Relaxed structures from a DFT study of NO adsorbed on Mo(321)

They can include metastable forms and reference structures, such as a clean host or a free molecule. Learned potentials proposed many of the starting structures, and made any amorphous part.

A slab (Mo66NO), relaxed in rev-vdW-DF2 with the first 30 atoms held:
68
Lattice="9.9571 0 0 -1.9914 11.1768 0 0 0 22.5" pbc="T T F"
Mo 0 0 6
Mo 7.966 1.863 6
Mo 5.974 3.726 6
Mo 3.983 5.588 6
Mo 1.991 7.451 6
Mo 0 9.314 6
Mo 2.987 0.532 6.841
Mo 0.996 2.395 6.841
Mo 8.961 4.258 6.841
Mo 6.97 6.121 6.841
Mo 4.978 7.983 6.841
Mo 2.987 9.846 6.841
Mo 5.974 1.065 7.683
Mo 3.983 2.927 7.683
Mo 1.991 4.79 7.683
Mo 0 6.653 7.683
Mo 7.966 8.516 7.683
Mo 5.974 10.379 7.683
Mo 8.961 1.597 8.525
Mo 6.97 3.46 8.525
Mo 4.978 5.322 8.525
Mo 2.987 7.185 8.525
Mo 0.996 9.048 8.525
Mo -0.996 10.911 8.525
Mo 3.983 0.266 9.366
Mo 1.991 2.129 9.366
Mo 0 3.992 9.366
Mo 7.966 5.854 9.366
Mo 5.974 7.717 9.366
Mo 3.983 9.58 9.366
Mo 6.997 0.803 10.224
Mo 4.996 2.656 10.218
Mo 3.005 4.513 10.21
Mo 1.011 6.374 10.214
Mo -0.973 8.247 10.208
Mo 6.994 10.11 10.214
Mo 0.034 1.316 11.088
Mo 7.994 3.182 11.051
Mo 5.998 5.027 11.077
Mo 4.024 6.894 11.061
Mo 2.03 8.753 11.061
Mo 0.045 10.617 11.052
Mo 3.022 1.874 11.934
Mo 1.005 3.735 11.937
Mo 8.955 5.585 11.88
Mo 7.002 7.43 11.898
Mo 5.008 9.29 11.892
Mo 3.022 11.159 11.909
Mo 7.971 0.526 12.745
Mo 2.014 6.097 12.718
Mo 7.981 9.82 12.748
Mo 6.012 2.394 12.767
Mo 4.014 4.261 12.783
Mo 0.021 7.957 12.767
Mo 1.02 0.949 13.508
Mo 6.989 4.829 13.495
Mo 4.944 6.682 13.482
Mo 2.959 8.52 13.474
Mo 1 10.377 13.474
Mo 8.992 2.97 13.552
Mo 3.973 1.608 14.217
Mo 5.933 9.025 14.206
Mo 3.991 10.873 14.21
Mo 7.958 7.183 14.255
Mo 1.866 3.476 14.446
Mo -0.02 5.494 14.365
N 0.387 2.27 14.838
O 1.198 4.866 15.672

A slab (Mo66NO), relaxed in rev-vdW-DF2 with the first 30 atoms held:
68
Lattice="9.9571 0 0 -1.9914 11.1768 0 0 0 22.5" pbc="T T F"
Mo 0 0 6
Mo 7.966 1.863 6
Mo 5.974 3.726 6
Mo 3.983 5.588 6
Mo 1.991 7.451 6
Mo 0 9.314 6
Mo 2.987 0.532 6.841
Mo 0.996 2.395 6.841
Mo 8.961 4.258 6.841
Mo 6.97 6.121 6.841
Mo 4.978 7.983 6.841
Mo 2.987 9.846 6.841
Mo 5.974 1.065 7.683
Mo 3.983 2.927 7.683
Mo 1.991 4.79 7.683
Mo 0 6.653 7.683
Mo 7.966 8.516 7.683
Mo 5.974 10.379 7.683
Mo 8.961 1.597 8.525
Mo 6.97 3.46 8.525
Mo 4.978 5.322 8.525
Mo 2.987 7.185 8.525
Mo 0.996 9.048 8.525
Mo -0.996 10.911 8.525
Mo 3.983 0.266 9.366
Mo 1.991 2.129 9.366
Mo 0 3.992 9.366
Mo 7.966 5.854 9.366
Mo 5.974 7.717 9.366
Mo 3.983 9.58 9.366
Mo 6.992 0.796 10.208
Mo 5.003 2.659 10.214
Mo 3.014 4.529 10.224
Mo 1.013 6.382 10.218
Mo -0.977 8.239 10.21
Mo 6.985 10.1 10.214
Mo 0.039 1.302 11.061
Mo 8.011 3.165 11.052
Mo 6.009 5.041 11.088
Mo 4.012 6.908 11.051
Mo 2.016 8.752 11.077
Mo 0.041 10.62 11.061
Mo 3.016 1.839 11.892
Mo 1.031 3.708 11.909
Mo -0.961 5.599 11.934
Mo 6.979 7.46 11.937
Mo 4.972 9.31 11.88
Mo 3.019 11.155 11.898
Mo 5.99 2.369 12.748
Mo 3.988 4.253 12.746
Mo 7.988 9.823 12.718
Mo 7.987 0.506 12.767
Mo 2.029 6.12 12.768
Mo 0.031 7.987 12.782
Mo 0.968 1.069 13.473
Mo 8.966 2.926 13.474
Mo 6.994 4.675 13.508
Mo 3.006 8.555 13.495
Mo 0.961 10.408 13.482
Mo 5.009 6.696 13.553
Mo 3.942 1.573 14.206
Mo 1.999 3.422 14.21
Mo -0.009 5.334 14.217
Mo 3.975 10.909 14.255
Mo 7.841 7.202 14.447
Mo 5.954 9.221 14.364
N 6.362 5.997 14.838
O 7.175 8.593 15.671

A slab (Mo66NO), relaxed in rev-vdW-DF2 with the first 30 atoms held:
68
Lattice="9.9571 0 0 -1.9914 11.1768 0 0 0 22.5" pbc="T T F"
Mo 0 0 6
Mo 7.966 1.863 6
Mo 5.974 3.726 6
Mo 3.983 5.588 6
Mo 1.991 7.451 6
Mo 0 9.314 6
Mo 2.987 0.532 6.841
Mo 0.996 2.395 6.841
Mo 8.961 4.258 6.841
Mo 6.97 6.121 6.841
Mo 4.978 7.983 6.841
Mo 2.987 9.846 6.841
Mo 5.974 1.065 7.683
Mo 3.983 2.927 7.683
Mo 1.991 4.79 7.683
Mo 0 6.653 7.683
Mo 7.966 8.516 7.683
Mo 5.974 10.379 7.683
Mo 8.961 1.597 8.525
Mo 6.97 3.46 8.525
Mo 4.978 5.322 8.525
Mo 2.987 7.185 8.525
Mo 0.996 9.048 8.525
Mo -0.996 10.911 8.525
Mo 3.983 0.266 9.366
Mo 1.991 2.129 9.366
Mo 0 3.992 9.366
Mo 7.966 5.854 9.366
Mo 5.974 7.717 9.366
Mo 3.983 9.58 9.366
Mo 7.003 0.781 10.194
Mo 4.983 2.661 10.213
Mo 2.997 4.524 10.209
Mo 1.008 6.389 10.226
Mo -0.976 8.244 10.221
Mo 6.994 10.1 10.219
Mo 0.057 1.299 11.071
Mo 8.01 3.186 11.059
Mo 6.005 5.027 11.073
Mo 4.004 6.897 11.071
Mo 2.02 8.759 11.068
Mo 0.042 10.623 11.07
Mo 3.016 1.893 11.948
Mo 1 3.743 11.869
Mo -0.97 5.59 11.902
Mo 7.001 7.406 11.917
Mo 5.01 9.299 11.906
Mo 3.006 11.154 11.909
Mo 6.098 2.283 12.662
Mo 8.017 0.504 12.77
Mo 3.974 4.264 12.799
Mo 1.992 6.09 12.789
Mo 0.005 7.994 12.793
Mo 7.982 9.812 12.768
Mo 0.998 1.06 13.454
Mo 8.991 2.974 13.452
Mo 4.903 6.77 13.487
Mo 2.935 8.543 13.489
Mo 0.958 10.405 13.475
Mo 6.823 4.734 13.563
N 5.324 3.488 14.182
Mo 7.895 7.131 14.223
Mo 5.958 9.027 14.234
Mo 3.94 10.897 14.21
Mo -0.068 5.285 14.254
Mo 4.113 1.827 14.354
Mo 1.84 3.478 14.375
O 2.978 2.741 15.69

A slab (Mo66NO), relaxed in rev-vdW-DF2 with the first 30 atoms held:
68
Lattice="9.9571 0 0 -1.9914 11.1768 0 0 0 22.5" pbc="T T F"
Mo 0 0 6
Mo 7.966 1.863 6
Mo 5.974 3.726 6
Mo 3.983 5.588 6
Mo 1.991 7.451 6
Mo 0 9.314 6
Mo 2.987 0.532 6.841
Mo 0.996 2.395 6.841
Mo 8.961 4.258 6.841
Mo 6.97 6.121 6.841
Mo 4.978 7.983 6.841
Mo 2.987 9.846 6.841
Mo 5.974 1.065 7.683
Mo 3.983 2.927 7.683
Mo 1.991 4.79 7.683
Mo 0 6.653 7.683
Mo 7.966 8.516 7.683
Mo 5.974 10.379 7.683
Mo 8.961 1.597 8.525
Mo 6.97 3.46 8.525
Mo 4.978 5.322 8.525
Mo 2.987 7.185 8.525
Mo 0.996 9.048 8.525
Mo -0.996 10.911 8.525
Mo 3.983 0.266 9.366
Mo 1.991 2.129 9.366
Mo 0 3.992 9.366
Mo 7.966 5.854 9.366
Mo 5.974 7.717 9.366
Mo 3.983 9.58 9.366
Mo 6.988 0.788 10.21
Mo 4.994 2.648 10.214
Mo 3.009 4.521 10.208
Mo 1.02 6.384 10.214
Mo -0.969 8.254 10.224
Mo 6.987 10.108 10.218
Mo 0.024 1.301 11.077
Mo 8.007 3.169 11.061
Mo 6.013 5.028 11.061
Mo 4.028 6.891 11.052
Mo 2.025 8.767 11.088
Mo 0.028 10.633 11.051
Mo 4.988 0.009 11.937
Mo 2.981 1.859 11.881
Mo 1.028 3.704 11.898
Mo -0.967 5.564 11.892
Mo 7.005 7.434 11.909
Mo 5.013 9.325 11.934
Mo 5.997 2.371 12.719
Mo 2.007 6.094 12.748
Mo 0.006 7.978 12.746
Mo 7.996 0.537 12.781
Mo 4.005 4.231 12.767
Mo 8.004 9.845 12.767
Mo 1.014 1.103 13.495
Mo 8.927 2.956 13.482
Mo 6.942 4.794 13.473
Mo 4.982 6.651 13.474
Mo 3.011 8.401 13.508
Mo 1.026 10.421 13.554
Mo -0.04 5.298 14.205
Mo 7.974 7.146 14.209
Mo 5.967 9.059 14.217
Mo 1.984 3.456 14.256
Mo 3.962 1.768 14.364
Mo 3.859 10.928 14.445
N 2.379 9.723 14.837
O 5.181 1.142 15.671

A slab (Mo66NO), relaxed in rev-vdW-DF2 with the first 30 atoms held:
68
Lattice="9.9571 0 0 -1.9914 11.1768 0 0 0 22.5" pbc="T T F"
Mo 0 0 6
Mo 7.966 1.863 6
Mo 5.974 3.726 6
Mo 3.983 5.588 6
Mo 1.991 7.451 6
Mo 0 9.314 6
Mo 2.987 0.532 6.841
Mo 0.996 2.395 6.841
Mo 8.961 4.258 6.841
Mo 6.97 6.121 6.841
Mo 4.978 7.983 6.841
Mo 2.987 9.846 6.841
Mo 5.974 1.065 7.683
Mo 3.983 2.927 7.683
Mo 1.991 4.79 7.683
Mo 0 6.653 7.683
Mo 7.966 8.516 7.683
Mo 5.974 10.379 7.683
Mo 8.961 1.597 8.525
Mo 6.97 3.46 8.525
Mo 4.978 5.322 8.525
Mo 2.987 7.185 8.525
Mo 0.996 9.048 8.525
Mo -0.996 10.911 8.525
Mo 3.983 0.266 9.366
Mo 1.991 2.129 9.366
Mo 0 3.992 9.366
Mo 7.966 5.854 9.366
Mo 5.974 7.717 9.366
Mo 3.983 9.58 9.366
Mo 6.992 0.796 10.213
Mo 5.003 2.658 10.215
Mo 3.005 4.517 10.219
Mo 1.02 6.375 10.22
Mo -0.97 8.232 10.22
Mo 6.995 10.105 10.207
Mo 6.006 5.022 11.041
Mo 0.045 1.311 11.056
Mo 7.997 3.177 11.082
Mo 4.028 6.887 11.076
Mo 2.034 8.747 11.07
Mo 0.041 10.61 11.066
Mo 3.035 1.838 11.899
Mo 1.043 3.717 11.912
Mo -0.974 5.564 11.911
Mo 6.98 7.432 11.905
Mo 5.017 9.301 11.895
Mo 3.02 11.154 11.894
Mo 8.011 9.851 12.745
Mo 7.995 0.512 12.76
Mo 6.022 2.39 12.779
Mo 4.03 4.241 12.769
Mo 2.034 6.096 12.781
Mo 0.022 7.925 12.781
Mo 0.986 1.069 13.48
Mo 8.985 2.874 13.465
Mo 4.963 6.683 13.46
Mo 2.949 8.547 13.483
Mo 0.96 10.374 13.476
Mo 6.999 4.788 13.58
Mo 3.969 1.561 14.217
Mo 1.998 3.415 14.229
Mo 5.949 9.091 14.226
Mo 3.946 10.893 14.209
Mo -0.043 5.208 14.323
Mo 7.865 7.315 14.274
N 7.942 5.548 15.235
O 8.987 5.173 16.091
